Relaxed structures from a DFT study of an O vacancy near the interface of SiO2 on 4H-SiC(1-100)

They can include metastable forms and reference structures, such as a clean host or a free molecule. Learned potentials proposed many of the starting structures, and made any amorphous part.

A periodic cell (C160H8O137Si224, charge +1, net moment 1 μB), relaxed in HSE06:
529
Lattice="12.3112 10.0772 0 -12.3112 10.0772 0 -0.1149 0.7693 25.09" pbc="T T T"
Si -4.683 5.165 0.194
Si 4.538 5.234 0.194
C -4.544 7.069 0.221
C 7.768 7.061 0.207
C -7.695 7.188 0.166
C 1.504 7.176 0.243
C 4.641 7.154 0.153
H -9.262 10.023 0.188
H 3.035 10.029 0.172
Si -4.672 15.227 0.23
Si 4.532 15.352 0.177
Si 1.486 5.282 0.328
Si 1.487 15.369 0.327
C 1.503 17.258 0.251
Si -1.556 5.143 0.36
C -1.562 7.035 0.37
Si -1.557 15.22 0.365
C -1.568 17.111 0.375
C 6.079 14.638 1.048
Si 3.034 2.771 1.132
C -3.152 4.539 1.136
Si -9.243 7.757 1.143
Si -6.139 7.765 1.071
Si 3.055 7.755 1.139
Si 6.191 7.754 1.08
C 6.177 9.634 1.148
Si 6.101 12.751 1.129
Si 3.034 12.86 1.125
C -6.228 14.64 1.075
Si -0.005 2.647 1.174
Si -3.114 2.696 1.238
C -0.004 4.534 1.184
C 3.042 4.667 1.195
Si -3.089 7.751 1.214
Si -0.027 7.756 1.192
Si 9.227 7.753 1.212
C -9.257 9.625 1.212
C -6.133 9.649 1.177
C -3.107 9.648 1.195
C -0.063 9.633 1.203
C 3.06 9.62 1.192
C 9.21 9.648 1.19
Si -0.007 12.722 1.17
Si -6.203 12.752 1.16
Si -3.114 12.764 1.245
C -3.147 14.612 1.152
C -0.006 14.609 1.182
C 3.042 14.75 1.19
Si -0.021 17.835 1.185
C -0.062 19.714 1.208
C 1.538 2.082 2.041
Si -7.708 10.272 2.036
Si 1.51 10.267 2.049
Si 4.604 10.275 2.024
C -7.753 12.171 2.014
C 1.541 12.158 2.035
C 4.559 12.169 2
C -1.559 2.077 2.08
Si -10.799 10.265 2.057
Si -4.635 10.259 2.105
Si -1.577 10.258 2.108
Si 7.678 10.261 2.092
Si 10.739 10.261 2.11
C -4.666 12.155 2.082
C -1.555 12.152 2.082
C 7.638 12.154 2.062
Si -6.195 5.207 2.876
Si -3.124 5.208 2.922
Si 6.115 5.205 2.895
C -6.156 7.107 2.862
C -0.017 7.097 2.946
C 3.066 7.13 2.917
C 6.152 7.106 2.864
Si -3.122 15.283 2.933
C -0.022 17.174 2.943
C 3.061 17.21 2.927
Si -0.022 5.196 2.957
Si 3.053 5.24 2.96
C -3.095 7.102 2.959
Si -0.023 15.274 2.955
Si 3.052 15.323 2.954
C -3.102 17.18 2.956
Si -1.563 2.7 3.841
Si 1.521 2.701 3.824
C -4.662 4.587 3.801
C -1.577 4.587 3.82
C 1.518 4.592 3.846
C 4.59 4.593 3.814
Si -7.701 7.745 3.791
Si -4.641 7.728 3.82
Si -1.557 7.727 3.844
Si 1.519 7.743 3.828
Si 4.61 7.748 3.791
Si 7.67 7.731 3.822
C -10.804 9.63 3.83
C -7.708 9.634 3.813
C 1.511 9.629 3.822
C 4.604 9.635 3.8
C 7.673 9.618 3.844
Si -7.735 12.778 3.807
Si -4.651 12.776 3.84
Si -1.561 12.775 3.843
Si 1.521 12.78 3.82
Si 4.578 12.782 3.797
Si 7.656 12.778 3.828
C -4.661 14.665 3.811
C -1.576 14.664 3.824
C 1.517 14.669 3.844
C 4.592 14.67 3.805
Si -1.557 17.805 3.842
Si 1.518 17.819 3.829
C -4.635 9.617 3.856
C -1.565 9.616 3.86
C 10.743 9.616 3.86
Si -0.024 0.18 4.728
C -0.023 2.078 4.712
Si -9.256 10.255 4.706
Si -6.18 10.258 4.715
Si -3.1 10.253 4.74
Si -0.023 10.258 4.726
Si 3.056 10.258 4.7
Si 6.13 10.261 4.709
Si 9.21 10.255 4.735
C -9.261 12.152 4.704
C -6.193 12.152 4.694
C -3.103 12.151 4.721
C -0.02 12.154 4.712
C 3.052 12.153 4.697
C 6.117 12.152 4.687
C 9.204 12.152 4.713
Si -4.649 5.221 5.586
Si -1.571 5.221 5.599
Si 1.51 5.222 5.621
Si 4.591 5.222 5.591
C -7.71 7.118 5.575
C -4.639 7.112 5.592
C -1.559 7.111 5.612
C 1.517 7.117 5.607
C 4.601 7.12 5.573
C 7.67 7.114 5.593
Si -4.648 15.299 5.594
Si -1.57 15.298 5.602
Si 1.509 15.3 5.619
Si 4.592 15.299 5.584
C -1.562 17.189 5.611
C 1.514 17.193 5.609
Si -0.032 2.704 6.485
C -3.104 4.591 6.479
C -0.04 4.593 6.497
C 3.055 4.593 6.497
Si -6.175 7.741 6.475
Si -3.1 7.739 6.492
Si -0.027 7.739 6.504
Si 3.062 7.739 6.484
Si 6.136 7.742 6.476
C -9.261 9.626 6.481
C -6.176 9.628 6.483
C -3.093 9.628 6.506
C -0.025 9.627 6.497
C 3.051 9.627 6.476
C 6.134 9.629 6.477
C 9.215 9.628 6.501
Si -9.266 12.778 6.474
Si -6.184 12.777 6.462
Si -3.097 12.779 6.494
Si -0.03 12.781 6.485
Si 3.046 12.779 6.47
Si 6.127 12.778 6.457
Si 9.211 12.779 6.489
C -6.188 14.665 6.466
C -3.103 14.669 6.483
C -0.039 14.67 6.498
C 3.056 14.669 6.492
C 6.123 14.665 6.462
Si -3.101 17.818 6.492
Si -0.028 17.816 6.504
Si 3.061 17.815 6.483
C -0.028 19.704 6.499
C -7.721 12.152 7.325
C 4.591 12.152 7.322
C 7.666 12.154 7.347
C -1.56 2.085 7.392
C 1.499 2.076 7.356
Si -10.802 10.259 7.376
Si -7.72 10.256 7.355
Si -4.636 10.26 7.371
Si -1.555 10.263 7.397
Si 1.511 10.26 7.375
Si 4.592 10.257 7.352
Si 7.674 10.261 7.368
Si 10.753 10.264 7.394
C -4.644 12.154 7.351
C -1.556 12.162 7.395
C 1.501 12.153 7.355
C -6.166 7.114 8.242
C 6.144 7.115 8.243
Si -6.188 15.3 8.234
Si 6.123 15.299 8.23
Si -3.101 5.226 8.259
Si -0.049 5.224 8.281
Si 3.054 5.221 8.283
C -3.098 7.119 8.266
C -0.035 7.116 8.287
C 3.063 7.115 8.269
Si -3.1 15.303 8.262
Si -0.048 15.301 8.281
Si 3.055 15.297 8.28
C -3.099 17.196 8.266
C -0.037 17.193 8.287
C 3.062 17.192 8.268
Si 1.487 2.696 9.124
C -4.654 4.593 9.089
C 1.489 4.586 9.147
Si -7.689 7.73 9.14
Si -4.635 7.747 9.148
Si 4.622 7.73 9.142
Si 7.676 7.747 9.148
C -7.714 9.614 9.118
C -4.627 9.632 9.141
C 4.598 9.614 9.116
C 7.682 9.632 9.138
Si -7.717 12.78 9.077
Si -4.645 12.783 9.118
Si 1.489 12.772 9.124
Si 4.594 12.78 9.075
Si 7.665 12.784 9.115
C -4.653 14.671 9.091
C 1.49 14.662 9.145
Si -1.558 2.712 9.181
C -1.583 4.604 9.206
C 4.609 4.593 9.164
Si -1.579 7.747 9.182
Si 1.515 7.741 9.153
C -10.809 9.627 9.153
C -1.55 9.636 9.174
C 1.504 9.627 9.153
C 10.758 9.636 9.171
Si -1.556 12.788 9.184
C -1.582 14.68 9.208
C 4.609 14.669 9.162
Si -1.58 17.824 9.182
Si 1.514 17.818 9.151
C -9.258 12.123 9.906
C -6.2 12.146 9.95
C 3.054 12.121 9.906
C 6.111 12.146 9.949
Si -9.25 10.226 10.005
Si 3.062 10.225 10.005
Si -6.181 10.263 9.986
Si -3.091 10.274 10.041
Si 6.13 10.264 9.985
Si 9.218 10.274 10.039
C -3.113 12.156 10.014
C 9.196 12.156 10.012
C -0.014 2.096 10.102
Si -0.019 10.269 10.085
C -0.011 12.173 10.104
Si -0.022 20.346 10.081
Si -4.663 5.235 10.835
Si -4.662 15.311 10.836
Si 1.48 5.235 10.914
C -7.646 7.113 10.924
C -4.63 7.134 10.93
C 1.518 7.125 10.93
C 4.665 7.113 10.929
C 7.68 7.134 10.931
Si 1.481 15.311 10.912
C 1.517 17.202 10.926
Si 4.648 5.22 10.975
Si -1.596 5.257 11.013
C -1.601 7.15 10.988
Si -1.595 15.333 11.015
Si 4.647 15.296 10.973
C -1.602 17.227 10.989
Si -9.276 12.778 11.602
Si 3.035 12.772 11.604
C 3.033 4.59 11.736
C 6.14 9.681 11.75
Si -6.243 12.753 11.7
Si 6.069 12.755 11.7
C 3.032 14.662 11.733
C -3.193 4.566 11.774
Si 3.11 7.696 11.773
Si -6.136 7.807 11.822
Si -0.032 7.761 11.805
Si 6.176 7.808 11.824
C -9.237 9.569 11.787
C 3.078 9.568 11.787
C -6.172 9.681 11.751
C -3.088 9.698 11.83
C 9.221 9.698 11.828
Si -3.101 12.764 11.784
Si 9.209 12.765 11.782
C -6.104 14.626 11.842
C -3.192 14.643 11.776
C 6.207 14.627 11.842
Si -0.031 17.839 11.803
Si 3.11 17.773 11.767
Si -0.013 2.752 11.917
C -0.048 4.648 11.921
Si -3.138 7.821 11.867
C -0.015 9.624 11.884
Si -0.01 12.826 11.921
C -0.046 14.724 11.922
Si -3.139 17.899 11.868
C -0.02 19.703 11.878
C 1.615 2.053 12.644
Si -7.719 10.282 12.64
Si 4.595 10.282 12.639
C -7.796 12.172 12.579
C -4.707 12.202 12.624
C 4.517 12.171 12.58
C 7.604 12.204 12.623
C -1.577 2.088 12.704
Si -10.742 10.224 12.681
Si 1.577 10.212 12.693
Si -4.662 10.337 12.657
Si 7.649 10.339 12.656
C 1.617 12.121 12.654
C -1.576 12.166 12.705
Si -1.548 10.294 12.786
Si 10.759 10.294 12.783
O -3.618 4.946 13.125
O -3.619 15.024 13.127
O 3.273 6.931 13.233
O 3.277 17.001 13.219
O -0.08 7.101 13.305
O -0.075 17.179 13.302
Si 2.982 5.338 13.44
Si 2.983 15.413 13.435
O -5.927 7.512 13.451
O 6.384 7.515 13.455
O -3.343 7.573 13.498
Si -5.159 14.524 13.501
Si 7.153 14.528 13.503
O -3.345 17.652 13.501
Si 0.076 5.507 13.608
Si 0.079 15.585 13.607
H -1.646 2.479 13.728
H -1.644 12.556 13.729
O 2.122 2.528 13.924
O 2.127 12.599 13.931
O -4.997 12.915 13.862
O 7.314 12.917 13.861
H -7.679 9.833 14.046
H 4.637 9.832 14.045
Si -8.55 12.861 14.111
Si 3.765 12.861 14.111
O 1.557 5.25 14.182
O -10.59 9.725 14.215
O -4.702 9.736 14.172
O 1.758 9.674 14.217
O 7.608 9.74 14.173
O 1.56 15.323 14.18
O 3.995 4.409 14.313
Si -4.657 8.111 14.321
Si 7.654 8.116 14.322
O 3.998 14.486 14.309
O -1.483 9.843 14.363
O 10.807 9.832 14.358
O -5.682 5.13 14.836
O -0.925 5.097 14.806
O -5.691 15.202 14.832
O -0.924 15.179 14.805
O -8.118 12.179 15.483
O 4.197 12.187 15.488
Si 1.766 9.013 15.688
O 2.783 17.839 15.747
Si 1.753 19.097 15.663
O 2.773 7.739 15.876
O -4.659 7.847 15.917
O 7.652 7.859 15.923
Si -1.131 9.448 15.897
Si -1.132 19.518 15.888
O 0.235 8.567 15.986
O 0.226 18.628 15.965
Si -0.974 4.714 16.374
O -7.231 6.444 16.447
Si -0.974 14.793 16.372
Si -6.204 15.253 16.356
Si 6.11 15.272 16.359
O -1.307 3.135 16.483
O 5.098 6.445 16.46
O -1.315 13.215 16.478
O -2.364 8.717 16.61
O 9.945 8.731 16.631
O -10.032 10.119 16.744
O 2.3 10.144 16.735
Si -8.327 7.551 16.828
O -0.816 10.738 16.796
O 11.513 10.736 16.771
Si 4.038 7.564 16.89
Si -8.116 12.936 16.912
Si 4.199 12.96 16.91
O -6.833 13.891 16.955
O 5.482 13.908 16.954
O 2.953 3.874 17.104
O 0.455 4.955 17.137
O -2.171 5.499 17.102
O -7.692 9.049 17.087
O 4.649 9.081 17.094
O 2.944 13.956 17.109
O 0.449 15.033 17.141
O -2.173 15.582 17.099
O -4.874 5.292 17.225
Si -3.819 8.389 17.229
Si 8.493 8.383 17.239
O -4.873 15.36 17.214
Si -0.621 2.06 17.472
Si -0.637 12.147 17.482
O 0.924 2.452 17.726
Si -8.725 10.171 17.711
Si 3.607 10.207 17.695
O 0.913 12.529 17.725
Si 1.53 3.948 17.839
Si 1.521 14.026 17.846
O -8.133 11.668 17.924
O 4.2 11.694 17.927
Si -3.516 5.573 17.996
O -4.554 9.672 17.954
O 7.746 9.653 17.995
Si -3.518 15.638 17.988
O 3.258 17.206 18.219
O -3.656 7.177 18.329
O -3.673 17.243 18.337
O 3.483 7.151 18.367
O -1.284 2.131 18.936
O -1.304 12.246 18.943
O -3.439 4.405 19.141
O -3.455 14.479 19.136
O -9.125 9.622 19.183
O 3.198 9.677 19.177
O 1.803 4.367 19.375
O 1.784 14.425 19.387
Si -4.346 10.244 19.49
Si 8.014 10.268 19.498
Si -8.997 8.045 19.554
Si 3.286 8.134 19.631
O -2.779 9.84 19.652
O 9.56 9.817 19.655
O -4.476 11.911 19.77
O 7.871 11.907 19.782
O -7.534 7.79 20.178
Si -3.805 13.371 20.294
Si 8.549 13.381 20.309
O 1.957 7.717 20.389
O -0.709 8.191 20.407
O 2.044 17.737 20.448
O -0.655 18.267 20.396
Si -1.045 2.19 20.534
O -5.354 9.355 20.453
O 6.974 9.383 20.512
Si -1.083 12.286 20.544
O 4.625 7.997 20.569
Si -1.711 9.428 20.782
Si -1.667 19.487 20.782
Si 1.196 4.365 20.869
Si 1.18 14.439 20.883
O 0.186 3.113 21.008
O 0.147 13.204 21.031
O -2.42 2.836 21.084
O 0.381 5.766 21.054
Si 0.54 7.376 21.07
Si -6.227 8.097 21.068
O -0.841 10.769 21.075
O 11.498 10.756 21.079
O -2.467 12.926 21.092
O 0.383 15.847 21.07
Si 0.594 17.453 21.085
O -5.387 6.714 21.239
Si 6.087 8.197 21.153
O -4.608 14.342 21.384
O 7.768 14.298 21.428
O 6.751 6.78 21.476
O 2.424 4.168 21.945
O -2.699 9.029 21.987
O 9.623 9.014 21.969
O 2.41 14.227 21.952
Si -4.526 5.684 22.162
Si -4.565 15.741 22.212
O -3.146 16.548 22.312
O -3.086 6.459 22.355
O -6.813 8.366 22.542
O 0.635 7.897 22.583
O 0.62 17.992 22.596
Si -2.959 7.914 23.09
O -9.364 8.966 23.131
O 2.955 8.965 23.116
Si -2.996 17.991 23.073
Si 2.738 4.505 23.497
Si 2.734 14.589 23.497
Si -7.829 8.936 23.632
O 5.145 10.358 23.609
O -5.001 5.487 23.714
Si 1.399 8.787 23.66
Si 4.461 8.89 23.652
O -11.518 10.31 23.709
O 0.784 10.302 23.701
Si 1.423 18.873 23.663
O 4.096 5.415 23.761
O -7.342 10.499 23.765
O -4.983 15.509 23.759
O 4.085 15.496 23.759
O 1.464 5.425 23.917
O -4.323 8.245 23.943
O 7.906 8.217 23.895
O -1.808 10.948 23.915
O 10.527 10.95 23.911
O -4.656 10.981 23.882
O 7.705 10.969 23.862
O 1.453 15.499 23.92
H -1.617 5.498 24.038
H -1.641 15.587 24.037
O -1.671 8.123 24.057
O -1.738 18.198 24.063
Si 6.234 11.16 24.549
Si -0.299 1.043 24.587
O 2.862 3.265 24.572
Si -0.32 11.114 24.581
Si -6.131 11.192 24.576
Si -3.233 11.282 24.623
Si 9.114 11.29 24.623
O 2.861 13.339 24.568
O 5.952 12.752 24.741
O -0.074 2.659 24.784
O -0.081 12.728 24.78
O -6.343 12.8 24.767
O -3.22 12.902 24.833
O 9.1 12.906 24.826
